Relaxed structures: R-3m B13C2(01-12) on P4/mmm MnIr(112)

2 cells of B13C2(01-12) on 3 of MnIr(112), with [01-1-1] along [11-1]; the film is strained by +2.5% and +1.9% in the plane and −1.7% along its normal. The learned potential PET-MAD placed the film on the substrate, for up to three pairs of terminations. DFT then relaxed up to 6 Å on each side of the interface, with the rest of the substrate held and the rest of the film rigid, and the same atoms of each slab alone.

The interface (78 B, 12 C, 27 Ir and 27 Mn atoms), relaxed in r2SCAN+rVV10:
144
Lattice="0 5.2759 0 -11.5754 0 0 0 0 35.84" pbc="T T F"
Ir -7.717 1.902 6.98
Ir -3.858 1.902 6.98
Ir 0 1.902 6.98
Mn -7.717 4.54 6.98
Mn -3.858 4.54 6.98
Mn 0 4.54 6.98
Mn -9.646 0.675 8.296
Mn -5.788 0.675 8.296
Mn -1.929 0.675 8.296
Ir -9.646 3.313 8.296
Ir -5.788 3.313 8.296
Ir -1.929 3.313 8.296
Mn -7.717 2.086 9.612
Mn -3.858 2.086 9.612
Mn 0 2.086 9.612
Ir -7.717 4.724 9.612
Ir -3.858 4.724 9.612
Ir 0 4.724 9.612
Ir -9.646 0.859 10.928
Ir -5.788 0.859 10.928
Ir -1.929 0.859 10.928
Mn -9.646 3.497 10.928
Mn -5.788 3.497 10.928
Mn -1.929 3.497 10.928
Ir -7.717 2.27 12.244
Ir -3.858 2.27 12.244
Ir 0 2.27 12.244
Mn -7.717 4.908 12.244
Mn -3.858 4.908 12.244
Mn 0 4.908 12.244
Mn -9.611 1.036 13.536
Mn -1.964 1.036 13.536
Mn -5.788 1.054 13.596
Ir -9.622 3.681 13.551
Ir -5.788 3.692 13.61
Ir -1.953 3.681 13.551
Mn 0 2.483 14.806
Ir 0 5.104 14.806
Mn -7.674 2.453 14.934
Mn -3.902 2.452 14.934
Ir -7.682 5.094 14.926
Ir -3.893 5.094 14.925
Ir -9.696 1.247 16.057
Ir -1.879 1.247 16.056
Mn -9.69 3.911 16.127
Mn -1.885 3.911 16.127
Ir -5.788 1.191 16.456
Mn -5.788 3.813 16.486
Ir 0 2.742 17.44
Mn 0 5.273 17.444
Mn -7.927 0.057 17.486
Mn -3.649 0.058 17.485
Ir -8.136 2.733 17.679
Ir -3.438 2.734 17.679
B -5.787 0.3 18.491
B -10.066 3.822 18.549
B -1.508 3.823 18.55
B -6.691 3.924 18.825
B -4.884 3.924 18.825
B 0.001 1.351 18.891
C -8.627 0.945 19.223
C -2.947 0.945 19.223
B -10.062 0.231 19.432
B -1.512 0.232 19.432
B -7.238 0.24 19.64
B -4.337 0.24 19.639
B -8.592 2.374 19.696
B -2.983 2.374 19.696
B 0 2.938 19.779
B -5.787 1.214 20.093
B -5.787 2.961 20.061
B 0.001 1.147 20.425
B -10.029 3.935 20.387
B -1.547 3.936 20.388
B -7.253 3.972 20.55
B -4.322 3.972 20.549
C -8.654 3.236 20.9
C -2.921 3.236 20.901
B -10.592 0.088 21.294
B -0.982 0.089 21.294
B -6.694 0.224 21.33
B -4.879 0.223 21.329
B 0 3.801 21.405
B -5.787 3.918 21.553
B -8.687 2.427 22.286
B -2.89 2.427 22.286
B -9.585 0.85 22.502
B -7.764 0.874 22.517
B -3.809 0.871 22.517
B -1.988 0.853 22.504
C -5.787 3.08 22.925
C 0.001 3.092 22.859
B -10.163 2.373 23.317
B -7.2 2.38 23.319
B -4.376 2.373 23.317
B -1.413 2.38 23.319
B -8.674 5.137 23.716
B -2.887 5.137 23.716
B -8.691 3.354 23.834
B -2.904 3.354 23.834
B -11.57 4.245 23.767
B -5.782 4.245 23.767
B -10.164 0.834 24.236
B -7.203 0.847 24.238
B -4.376 0.834 24.236
B -1.415 0.847 24.238
C -5.79 0.13 24.623
C -0.002 0.13 24.623
B -9.604 2.354 25.032
B -7.763 2.36 25.032
B -3.816 2.354 25.032
B -1.975 2.36 25.032
B -8.683 0.803 25.254
B -2.896 0.803 25.254
B -5.791 4.606 26.027
B -0.004 4.606 26.027
B -10.668 3.026 26.248
B -6.7 3.028 26.25
B -4.88 3.026 26.248
B -0.912 3.028 26.25
C -8.685 5.255 26.646
C -2.897 5.255 26.646
B -10.074 4.566 27.019
B -7.295 4.566 27.015
B -4.287 4.566 27.019
B -1.508 4.566 27.015
B -5.79 0.314 27.532
B -0.003 0.314 27.532
B -5.792 2.01 27.473
B -0.004 2.01 27.473
B -8.686 1.051 27.615
B -2.899 1.051 27.615
B -10.066 3.008 27.99
B -7.304 3.008 27.984
B -4.279 3.008 27.99
B -1.516 3.008 27.984
C -8.684 2.339 28.19
C -2.896 2.339 28.19
B -10.774 4.473 28.603
B -6.596 4.473 28.599
B -4.986 4.473 28.603
B -0.808 4.473 28.599
B -5.792 3.079 28.833
B -0.004 3.079 28.833

The strained slab of R-3m B13C2(01-12) alone (78 B and 12 C atoms), relaxed in r2SCAN+rVV10:
90
Lattice="0 5.2759 0 -11.5754 0 0 0 0 24" pbc="T T F"
B -5.79 0.083 6.882
B -0.003 0.083 6.882
B -10.783 3.978 7.112
B -6.586 3.979 7.113
B -4.995 3.978 7.112
B -0.798 3.979 7.113
C -8.684 0.827 7.513
C -2.896 0.827 7.513
B -10.075 0.17 7.729
B -7.293 0.17 7.73
B -4.287 0.17 7.729
B -1.505 0.17 7.73
B -8.684 2.128 8.125
B -2.896 2.128 8.126
B -5.79 2.876 8.209
B -0.003 2.876 8.209
B -5.79 1.168 8.259
B -0.002 1.168 8.259
B -10.077 3.871 8.703
B -7.291 3.872 8.704
B -4.29 3.871 8.703
B -1.503 3.872 8.704
C -8.684 3.19 9.106
C -2.896 3.19 9.106
B -10.648 0.174 9.494
B -6.718 0.175 9.495
B -4.86 0.174 9.494
B -0.931 0.175 9.495
B -5.79 3.867 9.722
B -0.003 3.867 9.722
B -8.685 2.398 10.532
B -2.897 2.398 10.532
B -9.612 0.838 10.728
B -7.754 0.841 10.729
B -3.824 0.838 10.728
B -1.966 0.841 10.729
C -5.79 3.077 11.129
C -0.002 3.077 11.129
B -10.166 2.362 11.546
B -7.203 2.369 11.548
B -4.378 2.362 11.546
B -1.415 2.369 11.548
B -8.677 5.126 11.945
B -2.889 5.126 11.945
B -11.573 4.234 11.996
B -5.785 4.234 11.996
B -8.694 3.343 12.063
B -2.906 3.343 12.063
B -10.167 0.823 12.465
B -7.206 0.836 12.467
B -4.379 0.823 12.465
B -1.418 0.836 12.467
C -5.792 0.119 12.852
C -0.005 0.119 12.852
B -9.607 2.343 13.261
B -7.766 2.349 13.261
B -3.819 2.343 13.261
B -1.978 2.349 13.261
B -8.686 0.792 13.483
B -2.899 0.792 13.483
B -5.794 4.595 14.255
B -0.006 4.595 14.255
B -10.671 3.015 14.477
B -6.703 3.017 14.478
B -4.883 3.015 14.477
B -0.915 3.017 14.478
C -8.688 5.244 14.875
C -2.9 5.244 14.875
B -10.077 4.555 15.248
B -7.298 4.556 15.244
B -4.289 4.555 15.248
B -1.511 4.556 15.244
B -5.795 1.999 15.701
B -0.007 1.999 15.701
B -5.793 0.303 15.761
B -0.006 0.303 15.761
B -8.689 1.04 15.844
B -2.901 1.04 15.844
B -10.069 2.998 16.219
B -7.306 2.997 16.213
B -4.282 2.998 16.219
B -1.519 2.997 16.213
C -8.687 2.328 16.419
C -2.899 2.328 16.419
B -10.777 4.462 16.832
B -6.599 4.462 16.828
B -4.989 4.462 16.832
B -0.811 4.462 16.828
B -5.795 3.068 17.062
B -0.007 3.068 17.062

The strained slab of R-3m B13C2(01-12) alone (78 B and 12 C atoms), relaxed in r2SCAN+rVV10:
90
Lattice="0 5.2759 0 -11.5754 0 0 0 0 24" pbc="T T F"
B -10.302 1.23 6.793
B -4.514 1.231 6.794
B -8.815 0.831 6.959
B -3.027 0.831 6.959
B -9.89 2.731 6.987
B -4.102 2.731 6.988
B -11.471 0.445 7.769
B -7.464 0.44 7.777
B -5.683 0.446 7.769
B -1.676 0.439 7.777
B -6.575 4.271 7.777
B -0.787 4.271 7.777
C -9.461 3.538 8.131
C -3.673 3.538 8.132
B -9.523 2.019 8.563
B -3.734 2.019 8.563
B -10.888 4.182 8.605
B -8.078 4.179 8.606
B -5.101 4.182 8.606
B -2.29 4.179 8.605
B -6.598 1.418 9.016
B -0.81 1.418 9.016
B -6.591 3.155 9.078
B -0.803 3.155 9.077
B -10.9 0.431 9.516
B -8.071 0.426 9.533
B -5.113 0.431 9.516
B -2.283 0.426 9.533
C -9.485 1.178 9.821
C -3.698 1.177 9.821
B -11.45 4.163 10.31
B -7.524 4.167 10.31
B -5.663 4.163 10.31
B -1.737 4.167 10.309
B -6.592 0.441 10.514
B -0.804 0.441 10.514
B -9.485 1.914 11.264
B -3.697 1.914 11.264
B -10.395 3.471 11.508
B -8.58 3.492 11.505
B -4.607 3.471 11.508
B -2.792 3.492 11.505
C -6.594 1.274 11.907
C -0.806 1.274 11.907
B -10.97 1.978 12.298
B -8.007 1.971 12.3
B -5.182 1.978 12.298
B -2.219 1.971 12.3
B -6.589 0.106 12.748
B -0.801 0.106 12.748
B -9.481 4.49 12.697
B -3.693 4.49 12.697
B -9.498 0.997 12.815
B -3.71 0.997 12.815
B -10.957 3.5 13.212
B -8.016 3.499 13.21
B -5.17 3.5 13.212
B -2.228 3.499 13.21
C -6.593 4.192 13.568
C -0.805 4.192 13.568
B -10.388 1.997 14.009
B -8.586 1.993 14.005
B -4.6 1.997 14.009
B -2.799 1.993 14.005
B -9.487 3.541 14.27
B -3.699 3.541 14.27
B -6.595 5.079 14.92
B -0.808 5.079 14.92
B -11.494 1.307 15.166
B -7.484 1.305 15.167
B -5.706 1.307 15.166
B -1.696 1.305 15.167
C -9.488 4.386 15.708
C -3.7 4.386 15.708
B -10.936 5.055 15.983
B -8.042 5.055 15.981
B -5.148 5.055 15.983
B -2.255 5.055 15.981
B -6.595 4.053 16.31
B -0.807 4.053 16.31
B -6.594 2.344 16.37
B -0.806 2.344 16.37
B -9.488 3.276 16.658
B -3.7 3.276 16.658
B -10.855 1.427 16.758
B -8.114 1.432 16.763
B -5.067 1.427 16.758
B -2.326 1.432 16.763
C -9.486 1.919 17.169
C -3.698 1.919 17.169

The interface (78 B, 12 C, 27 Ir and 27 Mn atoms), relaxed in r2SCAN+rVV10:
144
Lattice="0 5.2759 0 -11.5754 0 0 0 0 35.84" pbc="T T F"
Ir -7.717 1.902 6.908
Ir -3.858 1.902 6.908
Ir 0 1.902 6.908
Mn -7.717 4.54 6.908
Mn -3.858 4.54 6.908
Mn 0 4.54 6.908
Mn -9.646 0.675 8.224
Mn -5.788 0.675 8.224
Mn -1.929 0.675 8.224
Ir -9.646 3.313 8.224
Ir -5.788 3.313 8.224
Ir -1.929 3.313 8.224
Mn -7.717 2.086 9.539
Mn -3.858 2.086 9.539
Mn 0 2.086 9.539
Ir -7.717 4.724 9.539
Ir -3.858 4.724 9.539
Ir 0 4.724 9.539
Ir -9.646 0.859 10.855
Ir -5.788 0.859 10.855
Ir -1.929 0.859 10.855
Mn -9.646 3.497 10.855
Mn -5.788 3.497 10.855
Mn -1.929 3.497 10.855
Ir -7.717 2.27 12.171
Ir -3.858 2.27 12.171
Ir 0 2.27 12.171
Mn -7.717 4.908 12.171
Mn -3.858 4.908 12.171
Mn 0 4.908 12.171
Mn -9.648 1.041 13.525
Mn -5.832 1.042 13.472
Mn -1.885 1.042 13.471
Ir -9.648 3.695 13.532
Ir -5.82 3.682 13.481
Ir -1.897 3.681 13.485
Ir -3.86 5.112 14.671
Mn -3.858 2.493 14.767
Mn -11.502 2.446 14.863
Mn -7.789 2.445 14.855
Ir -11.539 5.098 14.876
Ir -7.755 5.098 14.871
Ir -5.753 1.283 16.006
Ir -1.962 1.282 16.005
Mn -5.769 3.868 16.084
Mn -1.955 3.867 16.09
Mn -9.647 3.844 16.334
Ir -9.647 1.208 16.502
Mn -3.862 0.05 17.117
Ir -3.871 2.684 17.478
Mn -7.403 5.251 17.465
Mn -0.316 5.262 17.47
Ir -7.529 2.533 17.564
Ir -0.179 2.558 17.566
B -9.578 1.01 18.693
C -9.575 4.755 18.65
B -3.794 1.242 18.938
B -10.931 4.015 18.97
B -8.24 4.005 18.997
B -5.088 4.123 19.012
B -2.477 4.123 19.009
C -3.781 4.936 18.96
B -6.74 1.409 19.268
B -0.864 1.419 19.28
B -6.697 4.92 19.448
B -0.889 4.927 19.466
B -10.976 2.42 19.744
B -5.143 2.426 19.7
B -2.434 2.436 19.722
B -8.201 2.412 19.755
C -9.589 1.706 20.105
C -3.788 1.761 20.362
B -11.539 3.938 20.628
B -7.612 3.939 20.633
B -5.779 3.93 20.614
B -1.807 3.931 20.625
B -6.702 2.307 20.771
B -0.882 2.313 20.782
B -9.585 0.899 21.53
B -3.791 0.891 21.638
B -10.498 4.616 21.824
B -8.662 4.618 21.824
B -4.711 4.612 21.835
B -2.872 4.614 21.838
C -6.677 1.578 22.202
C -0.904 1.577 22.207
B -11.043 0.863 22.609
B -8.119 0.869 22.606
B -5.261 0.855 22.635
B -2.325 0.859 22.637
B -9.58 3.628 23.043
B -9.587 1.852 23.144
B -3.8 1.852 23.144
B -6.678 2.742 23.077
B -0.891 2.742 23.077
B -3.794 3.611 23.051
B -11.06 4.607 23.546
B -8.099 4.62 23.548
B -5.272 4.607 23.546
B -2.311 4.62 23.548
C -6.686 3.903 23.933
C -0.898 3.903 23.933
B -10.482 0.848 24.338
B -8.669 0.836 24.338
B -4.695 0.848 24.338
B -2.882 0.836 24.338
B -9.585 4.554 24.583
B -3.797 4.554 24.583
B -6.689 3.1 25.328
B -0.901 3.1 25.328
B -11.551 1.538 25.53
B -7.61 1.538 25.532
B -5.763 1.538 25.53
B -1.822 1.538 25.532
C -9.582 3.785 26.007
C -3.794 3.785 26.007
B -10.995 3.054 26.317
B -8.169 3.055 26.319
B -5.207 3.054 26.317
B -2.381 3.055 26.319
B -6.686 0.517 26.773
B -0.898 0.517 26.773
B -6.689 4.054 26.825
B -0.901 4.054 26.825
B -10.976 1.54 27.238
B -8.184 1.544 27.239
B -5.189 1.54 27.238
B -2.396 1.544 27.239
B -9.579 4.711 27.158
B -3.791 4.711 27.158
C -9.581 0.895 27.674
C -3.793 0.895 27.674
B -6.686 1.611 28.086
B -0.898 1.611 28.086
B -7.579 3.064 28.067
B -5.796 3.066 28.06
B -1.791 3.064 28.067
B -0.009 3.066 28.06
B -9.55 5.197 28.849
B -3.762 5.197 28.849
B -10.353 3.757 28.939
B -4.566 3.757 28.939
B -8.781 3.784 28.982
B -2.993 3.784 28.982

The strained slab of R-3m B13C2(01-12) alone (78 B and 12 C atoms), relaxed in r2SCAN+rVV10:
90
Lattice="0 5.2759 0 -11.5754 0 0 0 0 24" pbc="T T F"
C -9.627 4.479 6.729
C -3.84 4.479 6.729
B -11.01 4.077 7.192
B -8.248 4.078 7.195
B -5.222 4.077 7.192
B -2.46 4.078 7.195
B -9.627 0.501 7.338
B -3.839 0.501 7.338
B -6.73 4.988 7.588
B -0.943 4.988 7.588
B -6.734 1.383 7.742
B -0.947 1.383 7.742
B -11.047 2.465 8.037
B -8.206 2.464 8.038
B -5.259 2.465 8.037
B -2.419 2.464 8.038
C -9.627 1.725 8.18
C -3.84 1.725 8.18
B -7.622 4.008 8.82
B -5.84 4.006 8.821
B -1.834 4.008 8.82
B -0.052 4.006 8.821
B -6.732 2.454 9.058
B -0.944 2.454 9.058
B -9.627 0.938 9.756
B -3.84 0.938 9.756
B -10.524 4.664 10.018
B -8.728 4.666 10.018
B -4.737 4.664 10.018
B -2.94 4.666 10.018
C -6.731 1.608 10.426
C -0.943 1.608 10.426
B -11.09 0.915 10.8
B -8.162 0.919 10.798
B -5.303 0.915 10.8
B -2.374 0.919 10.798
B -9.626 3.666 11.241
B -3.838 3.666 11.241
B -9.632 1.909 11.32
B -3.845 1.909 11.32
B -6.723 2.799 11.253
B -0.936 2.799 11.253
B -11.105 4.664 11.722
B -8.144 4.677 11.725
B -5.317 4.664 11.722
B -2.356 4.677 11.725
C -6.731 3.96 12.11
C -0.943 3.96 12.11
B -10.527 0.905 12.515
B -8.714 0.892 12.515
B -4.74 0.905 12.515
B -2.927 0.892 12.515
B -9.63 4.61 12.759
B -3.842 4.61 12.759
B -6.734 3.157 13.504
B -0.946 3.157 13.504
B -7.655 1.594 13.709
B -5.808 1.595 13.707
B -1.867 1.594 13.709
B -0.02 1.595 13.707
C -9.627 3.841 14.184
C -3.839 3.841 14.184
B -11.04 3.11 14.493
B -8.214 3.112 14.495
B -5.253 3.11 14.493
B -2.426 3.112 14.495
B -6.731 0.574 14.95
B -0.943 0.574 14.95
B -6.734 4.111 15.002
B -0.946 4.111 15.002
B -9.624 4.768 15.335
B -3.836 4.768 15.335
B -11.021 1.597 15.414
B -8.229 1.601 15.416
B -5.234 1.597 15.414
B -2.441 1.601 15.416
C -9.626 0.952 15.851
C -3.838 0.952 15.851
B -7.624 3.121 16.244
B -5.841 3.122 16.237
B -1.836 3.121 16.244
B -0.054 3.122 16.237
B -6.731 1.667 16.262
B -0.943 1.667 16.262
B -9.595 5.254 17.026
B -3.807 5.254 17.026
B -10.398 3.813 17.115
B -4.611 3.813 17.115
B -8.826 3.841 17.158
B -3.038 3.841 17.158
